Relaxed structures: P6222 NbGe2(10-10) on P-3m1 Ba3MgNb2O9(11-20)

2 cells of NbGe2(10-10) on 1 of Ba3MgNb2O9(11-20), with [0001] along [0001]; the film is strained by +4.5% and +0.7% in the plane and −1.1% along its normal. The learned potential PET-MAD placed the film on the substrate, for up to three pairs of terminations. DFT then relaxed up to 6 Å on each side of the interface, with the rest of the substrate held and the rest of the film rigid, and the same atoms of each slab alone.

The interface (21 Ba, 36 Ge, 7 Mg, 32 Nb and 63 O atoms), relaxed in r2SCAN+rVV10:
159
Lattice="7.0718 0 0 0 9.9798 0 0 0 46.08" pbc="T T F"
O 4.806 4.136 6.601
O 2.356 5.951 6.68
O 0.17 2.381 6.888
Ba 2.38 3.408 7.609
Nb 5.79 3.184 7.777
O 4.673 1.572 7.874
Ba 4.766 6.402 7.937
O 2.204 8.438 7.89
O 0.069 5.145 8.011
Ba 0.015 0.077 8.084
Nb 1.397 6.604 8.064
Mg 3.486 9.957 8.257
O 4.799 4.097 9.335
O 7.027 7.564 9.31
O 2.245 0.911 9.397
O 2.428 5.938 9.444
O 4.769 9.073 9.396
O 6.997 2.426 9.553
Nb 1.239 1.742 10.843
Ba 4.705 1.726 10.846
Mg 3.589 4.96 10.839
Ba 7.038 4.958 10.807
O 2.304 3.313 10.858
O 4.804 6.685 10.866
Ba 2.358 8.35 10.936
Nb 5.828 8.313 10.853
O 0.001 9.942 10.858
O 2.307 0.854 12.256
O 0 2.495 12.295
O 4.765 4.136 12.334
O 2.307 5.844 12.334
O 0 7.485 12.295
O 4.765 9.126 12.256
Ba 0 0 13.736
Mg 3.536 0 13.736
O 4.765 1.708 13.736
Ba 2.356 3.327 13.736
Nb 5.804 3.327 13.736
O 0 4.99 13.736
Nb 1.267 6.653 13.736
Ba 4.716 6.653 13.736
O 2.307 8.271 13.736
O 4.765 4.136 15.137
O 2.307 5.844 15.137
O 2.307 0.854 15.215
O 0 2.495 15.176
O 0 7.485 15.176
O 4.765 9.126 15.215
O 0 0 16.616
Nb 1.267 1.663 16.616
Ba 4.716 1.663 16.616
O 2.307 3.282 16.616
Ba 0 4.99 16.616
Mg 3.536 4.99 16.616
O 4.765 6.698 16.616
Ba 2.356 8.316 16.616
Nb 5.804 8.316 16.616
O 2.307 0.854 18.018
O 4.765 9.126 18.018
O 0 2.495 18.057
O 4.765 4.136 18.096
O 2.307 5.844 18.096
O 0 7.485 18.057
Ba 0 0 19.497
Mg 3.536 0 19.497
O 4.765 1.708 19.497
Ba 2.356 3.327 19.497
Nb 5.804 3.327 19.497
O 0 4.99 19.497
Nb 1.267 6.653 19.497
Ba 4.716 6.653 19.497
O 2.307 8.271 19.497
O 0 2.495 20.938
O 4.765 4.136 20.899
O 2.307 5.844 20.899
O 0 7.485 20.938
O 2.307 0.854 20.977
O 4.765 9.126 20.977
Nb 1.206 1.658 22.349
Ba 4.693 1.683 22.32
O 7.038 0.024 22.355
O 2.301 3.275 22.363
Mg 3.555 5.023 22.373
Ba 7.046 5.009 22.381
O 4.805 6.703 22.385
Ba 2.347 8.313 22.368
Nb 5.816 8.316 22.413
O 7.056 2.525 23.723
O 2.224 0.81 23.827
O 4.783 4.194 23.776
O 4.732 9.058 23.844
O 2.318 6.037 23.88
O 0.059 7.646 23.921
O 4.768 1.649 25.023
Ba 2.265 3.294 25.025
Mg 3.58 0.06 25.132
Nb 5.695 3.284 25.244
O 6.965 5.194 25.23
Ba 7.057 0.091 25.33
Nb 1.194 6.567 25.36
Ba 4.662 6.616 25.426
O 2.421 8.387 25.77
O 0.038 2.656 26.46
O 4.453 3.937 26.461
O 2.309 5.548 26.542
Nb 2.602 8.939 27.762
Nb 2.964 4.237 27.982
Ge 0.148 7.796 28.073
Ge 5.037 9.879 28.095
Ge 2.725 1.537 28.32
Ge 0.414 2.866 28.343
Ge 5.218 5.199 28.665
Ge 2.555 6.62 29.194
Nb 0.283 0.287 29.575
Nb 5.029 2.757 29.829
Nb 0.396 5.217 29.849
Nb 4.954 7.736 29.753
Ge 2.678 3.938 30.625
Ge 2.614 9.095 30.558
Ge 5.001 0.249 31.095
Ge 0.299 7.791 31.122
Ge 0.347 2.74 31.179
Ge 4.986 5.182 31.266
Nb 2.682 1.515 31.945
Nb 2.661 6.535 31.932
Ge 0.275 0.237 32.549
Ge 5.058 2.749 32.596
Ge 0.296 5.242 32.579
Ge 5.032 7.778 32.567
Ge 2.664 4.013 33.287
Ge 2.664 9.003 33.287
Nb 5.014 0.272 34.026
Nb 0.313 2.767 34.024
Nb 5.014 5.262 34.026
Nb 0.313 7.757 34.024
Ge 2.667 1.524 34.79
Ge 2.667 6.514 34.79
Ge 0.322 0.31 35.442
Ge 5.016 2.729 35.448
Ge 0.322 5.3 35.442
Ge 5.016 7.719 35.448
Nb 2.666 4.018 36.091
Nb 2.666 9.008 36.091
Ge 5.035 0.293 36.814
Ge 0.302 2.747 36.819
Ge 5.035 5.283 36.814
Ge 0.302 7.737 36.819
Ge 2.667 1.518 37.641
Ge 2.667 6.508 37.641
Nb 0.348 0.223 38.217
Nb 4.983 2.812 38.218
Nb 0.348 5.213 38.217
Nb 4.983 7.802 38.218
Ge 2.67 4.015 38.936
Ge 2.67 9.005 38.936
Ge 4.961 0.462 39.499
Ge 0.38 2.576 39.5
Ge 4.961 5.452 39.499
Ge 0.38 7.566 39.5

The strained slab of P6222 NbGe2(10-10) alone (36 Ge and 18 Nb atoms), relaxed in r2SCAN+rVV10:
54
Lattice="7.0718 0 0 0 9.9798 0 0 0 25.6" pbc="T T F"
Nb 2.724 4.036 7.067
Nb 2.726 9.026 7.067
Ge 5.125 0.089 7.311
Ge 0.317 3.008 7.319
Ge 5.124 5.079 7.311
Ge 0.319 7.997 7.319
Ge 2.728 1.541 8.055
Ge 2.728 6.531 8.054
Nb 0.379 0.347 8.789
Nb 5.068 2.75 8.789
Nb 0.378 5.337 8.789
Nb 5.067 7.74 8.789
Ge 2.723 4.041 9.666
Ge 2.724 9.031 9.666
Ge 5.068 0.251 10.176
Ge 0.38 2.845 10.177
Ge 5.068 5.24 10.175
Ge 0.381 7.835 10.177
Nb 2.725 1.546 10.944
Nb 2.725 6.536 10.944
Ge 0.339 0.297 11.614
Ge 5.108 2.799 11.616
Ge 0.339 5.287 11.614
Ge 5.108 7.788 11.616
Ge 2.725 4.041 12.332
Ge 2.725 9.031 12.332
Nb 5.074 0.3 13.072
Nb 0.373 2.795 13.07
Nb 5.074 5.29 13.072
Nb 0.373 7.785 13.07
Ge 2.727 1.552 13.835
Ge 2.727 6.542 13.835
Ge 0.382 0.338 14.487
Ge 5.076 2.757 14.494
Ge 0.382 5.328 14.487
Ge 5.076 7.747 14.494
Nb 2.726 4.046 15.137
Nb 2.726 9.036 15.137
Ge 5.096 0.321 15.86
Ge 0.362 2.775 15.864
Ge 5.096 5.311 15.86
Ge 0.362 7.765 15.864
Ge 2.727 1.546 16.687
Ge 2.727 6.536 16.687
Nb 0.408 0.251 17.262
Nb 5.043 2.84 17.264
Nb 0.408 5.241 17.262
Nb 5.043 7.83 17.264
Ge 2.73 4.043 17.982
Ge 2.73 9.033 17.982
Ge 5.021 0.49 18.545
Ge 0.44 2.604 18.546
Ge 5.021 5.48 18.545
Ge 0.44 7.594 18.546

The interface (21 Ba, 36 Ge, 7 Mg, 32 Nb and 63 O atoms), relaxed in r2SCAN+rVV10:
159
Lattice="7.0718 0 0 0 9.9798 0 0 0 48" pbc="T T F"
O 4.806 4.136 7.429
O 2.356 5.951 7.508
O 0.17 2.381 7.716
Ba 2.38 3.408 8.437
Nb 5.79 3.184 8.604
O 4.673 1.572 8.701
O 2.204 8.438 8.718
O 0.069 5.145 8.838
Ba 4.766 6.402 8.764
Ba 0.015 0.077 8.911
Nb 1.397 6.604 8.892
Mg 3.486 9.957 9.084
O 7.027 7.564 10.137
O 2.245 0.911 10.224
O 4.799 4.097 10.163
O 4.769 9.073 10.223
O 2.428 5.938 10.272
O 6.997 2.426 10.38
Ba 7.038 4.958 11.635
Nb 1.239 1.742 11.67
Ba 4.705 1.726 11.673
O 2.304 3.313 11.685
Mg 3.589 4.96 11.667
O 4.804 6.685 11.694
Nb 5.828 8.313 11.68
O 0.001 9.942 11.686
Ba 2.358 8.35 11.763
O 2.307 0.854 13.084
O 0 2.495 13.122
O 0 7.485 13.122
O 4.765 9.126 13.084
O 4.765 4.136 13.162
O 2.307 5.844 13.162
Ba 0 0 14.563
Mg 3.536 0 14.563
O 4.765 1.708 14.563
Ba 2.356 3.327 14.563
Nb 5.804 3.327 14.563
O 0 4.99 14.563
Nb 1.267 6.653 14.563
Ba 4.716 6.653 14.563
O 2.307 8.271 14.563
O 2.307 0.854 16.043
O 0 2.495 16.003
O 4.765 4.136 15.964
O 2.307 5.844 15.964
O 0 7.485 16.003
O 4.765 9.126 16.043
O 0 0 17.444
Nb 1.267 1.663 17.444
Ba 4.716 1.663 17.444
O 2.307 3.282 17.444
Ba 0 4.99 17.444
Mg 3.536 4.99 17.444
O 4.765 6.698 17.444
Ba 2.356 8.316 17.444
Nb 5.804 8.316 17.444
O 2.307 0.854 18.845
O 4.765 9.126 18.845
O 0 2.495 18.884
O 4.765 4.136 18.923
O 2.307 5.844 18.923
O 0 7.485 18.884
Ba 0 0 20.325
Mg 3.536 0 20.325
O 4.765 1.708 20.325
Ba 2.356 3.327 20.325
Nb 5.804 3.327 20.325
O 0 4.99 20.325
Nb 1.267 6.653 20.325
Ba 4.716 6.653 20.325
O 2.307 8.271 20.325
O 4.765 4.136 21.726
O 2.307 5.844 21.726
O 2.307 0.854 21.804
O 0 2.495 21.765
O 0 7.485 21.765
O 4.765 9.126 21.804
Nb 1.261 1.674 23.225
Ba 4.701 1.668 23.18
O 2.303 3.273 23.216
Mg 3.549 4.98 23.194
Ba 7.058 4.981 23.186
O 4.769 6.711 23.193
Ba 2.357 8.326 23.191
Nb 5.809 8.319 23.21
O 0.007 9.963 23.206
O 7.022 2.494 24.543
O 4.766 4.135 24.608
O 2.336 5.869 24.642
O 4.764 9.119 24.63
O 2.249 0.883 24.705
O 7.027 7.521 24.712
O 0.012 5.029 25.934
O 4.702 1.717 25.997
Nb 5.8 3.283 25.996
Nb 1.272 6.612 26.007
O 2.229 8.302 26.049
Mg 3.563 9.935 26.006
Ba 4.694 6.612 26.14
Ba 7.068 9.972 26.159
Ba 2.358 3.342 26.253
O 0.079 2.432 27.213
O 4.765 4.237 27.309
O 2.318 5.813 27.392
Ge 4.825 9.111 28.633
Ge 6.902 7.388 28.713
Ge 0.069 2.291 29.089
Ge 4.589 4.458 29.161
Ge 2.244 5.886 29.35
Ge 2.353 0.875 29.488
Nb 7.046 9.711 30.322
Nb 4.703 2.124 30.413
Nb 7.044 4.667 30.406
Nb 4.654 6.993 30.351
Ge 2.32 8.338 30.903
Ge 2.316 3.408 31.052
Ge 0.013 7.155 31.645
Ge 4.649 9.564 31.615
Ge 7.061 2.19 31.816
Ge 4.641 4.593 31.829
Nb 2.325 0.885 32.409
Nb 2.312 5.88 32.508
Ge 4.673 2.126 33.123
Ge 7.034 4.622 33.128
Ge 4.695 7.171 33.114
Ge 7.027 9.58 33.088
Ge 2.33 3.373 33.824
Ge 2.316 8.383 33.774
Nb 7.046 2.135 34.552
Nb 4.675 4.63 34.554
Nb 7.046 7.125 34.552
Nb 4.675 9.62 34.554
Ge 2.327 0.893 35.291
Ge 2.327 5.883 35.291
Ge 4.704 2.098 36.001
Ge 7.026 4.669 35.996
Ge 4.704 7.088 36.001
Ge 7.026 9.659 35.996
Nb 2.327 3.385 36.652
Nb 2.327 8.375 36.652
Ge 7.054 2.136 37.426
Ge 4.673 4.629 37.422
Ge 7.054 7.126 37.426
Ge 4.673 9.618 37.422
Ge 2.326 0.887 37.951
Ge 2.326 5.877 37.951
Nb 4.666 2.136 38.785
Nb 7.058 4.628 38.784
Nb 4.666 7.126 38.785
Nb 7.058 9.618 38.784
Ge 2.329 3.382 39.664
Ge 2.329 8.372 39.664
Ge 6.967 1.926 40.298
Ge 4.773 4.843 40.3
Ge 6.967 6.915 40.298
Ge 4.773 9.832 40.3
Nb 2.327 0.886 40.566
Nb 2.327 5.876 40.566

The strained slab of P6222 NbGe2(10-10) alone (36 Ge and 18 Nb atoms), relaxed in r2SCAN+rVV10:
54
Lattice="7.0718 0 0 0 9.9798 0 0 0 25.6" pbc="T T F"
Ge 7.058 2.279 7.017
Ge 4.673 4.405 7.018
Ge 0.025 7.253 7.053
Ge 4.634 9.411 7.053
Ge 2.316 0.858 7.579
Ge 2.343 5.827 7.579
Nb 4.638 2.014 8.326
Nb 0.021 4.67 8.326
Nb 4.648 7.016 8.325
Nb 0.01 9.648 8.325
Ge 2.329 3.342 9.031
Ge 2.329 8.332 9.027
Ge 7.068 2.125 9.686
Ge 4.662 4.559 9.687
Ge 7.068 7.115 9.703
Ge 4.662 9.549 9.703
Nb 2.326 0.848 10.468
Nb 2.332 5.838 10.467
Ge 4.696 2.124 11.082
Ge 7.035 4.561 11.081
Ge 4.694 7.112 11.082
Ge 7.037 9.553 11.082
Ge 2.33 3.343 11.801
Ge 2.33 8.333 11.802
Nb 7.051 2.095 12.526
Nb 4.679 4.589 12.528
Nb 7.051 7.085 12.526
Nb 4.679 9.579 12.528
Ge 2.332 0.852 13.265
Ge 2.332 5.842 13.265
Ge 4.708 2.058 13.975
Ge 7.031 4.628 13.97
Ge 4.708 7.048 13.975
Ge 7.031 9.618 13.97
Nb 2.331 3.345 14.626
Nb 2.331 8.335 14.626
Ge 7.058 2.096 15.401
Ge 4.678 4.588 15.396
Ge 7.058 7.086 15.401
Ge 4.678 9.578 15.396
Ge 2.331 0.847 15.925
Ge 2.331 5.837 15.925
Nb 4.671 2.095 16.759
Nb 7.062 4.588 16.758
Nb 4.671 7.085 16.759
Nb 7.062 9.578 16.758
Ge 2.334 3.342 17.638
Ge 2.334 8.332 17.638
Ge 6.971 1.885 18.272
Ge 4.778 4.802 18.274
Ge 6.971 6.875 18.272
Ge 4.778 9.792 18.274
Nb 2.332 0.846 18.54
Nb 2.332 5.836 18.54
